Relaxed structures: Fm-3m LaSe(100) on Fm-3m HfO2(111)

3 cells of LaSe(100) on 5 of HfO2(111), with [001] along [1-21]; the film is strained by +1.4% and −2.4% in the plane and +0.4% along its normal. The learned potential PET-MAD placed the film on the substrate, for up to three pairs of terminations. DFT then relaxed up to 6 Å on each side of the interface, with the rest of the substrate held and the rest of the film rigid, and the same atoms of each slab alone.

The interface (35 Hf, 12 La, 70 O and 12 Se atoms), relaxed in r2SCAN+rVV10:
129
Lattice="0 6.1702 0 -8.9059 -3.0851 0 0 0 44.8" pbc="T T F"
O -8.904 -1.029 6.819
O -5.342 -1.029 6.819
O -7.123 2.056 6.819
O -3.56 2.056 6.819
O -1.779 5.142 6.819
Hf -7.128 -0.006 7.617
Hf -3.565 -0.006 7.617
Hf -5.346 3.079 7.617
Hf -1.784 3.079 7.617
Hf -0.003 6.164 7.617
O -7.124 -2.058 8.35
O -8.905 1.027 8.35
O -5.343 1.027 8.35
O -1.78 1.027 8.35
O -3.561 4.112 8.35
O -7.125 -0.002 9.752
O -3.562 -0.002 9.752
O -5.343 3.083 9.752
O -1.781 3.083 9.752
O 0 6.168 9.752
Hf -7.131 -2.059 10.493
Hf -5.35 1.026 10.493
Hf -1.787 1.026 10.493
Hf -3.569 4.111 10.493
Hf -0.006 4.111 10.493
O -5.344 -1.03 11.221
O -7.125 2.055 11.221
O -3.563 2.055 11.221
O 0 2.055 11.221
O -1.782 5.14 11.221
O -7.125 -2.057 12.689
O -5.343 1.028 12.689
O -1.781 1.028 12.689
O -3.562 4.114 12.689
O 0 4.114 12.689
Hf -5.343 -1.028 13.416
Hf -7.125 2.057 13.416
Hf -3.562 2.057 13.416
Hf 0 2.057 13.416
Hf -1.781 5.142 13.416
O -7.125 0 14.143
O -3.562 0 14.143
O 0 0 14.143
O -5.343 3.085 14.143
O -1.781 3.085 14.143
O -5.343 -1.028 15.597
O -7.125 2.057 15.597
O -3.562 2.057 15.597
O 0 2.057 15.597
O -1.781 5.142 15.597
Hf -7.125 0 16.325
Hf -3.562 0 16.325
Hf 0 0 16.325
Hf -5.343 3.085 16.325
Hf -1.781 3.085 16.325
O -7.125 -2.057 17.052
O -5.343 1.028 17.052
O -1.781 1.028 17.052
O -3.562 4.114 17.052
O 0 4.114 17.052
O -7.125 0 18.506
O -3.562 0 18.506
O 0 0 18.506
O -5.343 3.085 18.506
O -1.781 3.085 18.506
Hf -7.125 -2.057 19.233
Hf -5.343 1.028 19.233
Hf -1.781 1.028 19.233
Hf -3.562 4.114 19.233
Hf 0 4.114 19.233
O -5.343 -1.028 19.96
O -7.125 2.057 19.96
O -3.562 2.057 19.96
O 0 2.057 19.96
O -1.781 5.142 19.96
O -7.109 -2.018 21.406
O -5.358 1.006 21.439
O -1.767 1.009 21.44
O -0.015 4.149 21.405
O -3.562 4.073 21.514
Hf -8.883 -1.021 22.131
Hf -5.366 -1.036 22.14
Hf -7.148 2.064 22.13
Hf -1.757 5.137 22.139
Hf -3.565 2.031 22.185
O -3.562 -0.02 22.867
O -8.816 -2.997 22.991
O -7.214 0.09 22.991
O -5.484 3.014 22.978
O -1.64 3.015 22.978
O -5.408 -1.025 24.225
O -3.563 2.103 24.237
O -1.716 5.147 24.225
O -8.771 -1.019 24.807
O -7.258 2.067 24.81
Hf -3.562 -0.048 24.962
Hf -5.319 3.061 25.12
Hf -1.806 3.061 25.115
Hf -6.931 -0.052 25.181
Hf -0.193 -0.052 25.182
O -3.561 4.151 25.673
O -5.128 0.997 25.838
O -1.995 1 25.837
O -6.555 -1.824 26.256
O -0.57 4.344 26.255
Se -6.552 1.195 28.597
Se -0.575 1.197 28.596
La -6.517 -1.893 28.681
La -3.564 1.247 28.699
Se -3.56 4.327 28.702
La -0.606 4.281 28.679
Se -6.534 -1.875 31.741
La -6.525 1.211 31.709
Se -3.562 1.175 31.713
La -0.597 1.204 31.707
La -3.563 4.257 31.734
Se -0.59 4.291 31.74
Se -6.531 1.198 34.747
Se -0.594 1.198 34.747
Se -3.562 4.283 34.747
La -6.53 -1.886 34.797
La -3.561 1.199 34.797
La -0.593 4.284 34.797
La -6.534 1.203 37.651
La -0.597 1.203 37.651
La -3.566 4.288 37.651
Se -6.533 -1.882 37.96
Se -3.565 1.203 37.96
Se -0.596 4.288 37.96

The strained slab of Fm-3m LaSe(100) alone (12 La and 12 Se atoms), relaxed in r2SCAN+rVV10:
24
Lattice="0 6.1702 0 -8.9059 -3.0851 0 0 0 23.04" pbc="T T F"
Se -6.529 1.195 6.785
Se -0.591 1.195 6.785
Se -3.56 4.28 6.785
La -6.528 -1.89 7.105
La -3.56 1.194 7.105
La -0.591 4.28 7.106
La -6.527 1.192 9.925
La -0.59 1.191 9.925
La -3.559 4.277 9.925
Se -6.527 -1.893 10.043
Se -3.558 1.193 10.044
Se -0.59 4.277 10.043
Se -6.527 1.19 13.008
Se -0.589 1.19 13.008
Se -3.558 4.275 13.008
La -6.526 -1.894 13.058
La -3.557 1.191 13.058
La -0.589 4.276 13.058
La -6.53 1.195 15.912
La -0.593 1.195 15.912
La -3.561 4.28 15.912
Se -6.529 -1.89 16.22
Se -3.56 1.195 16.22
Se -0.592 4.28 16.22
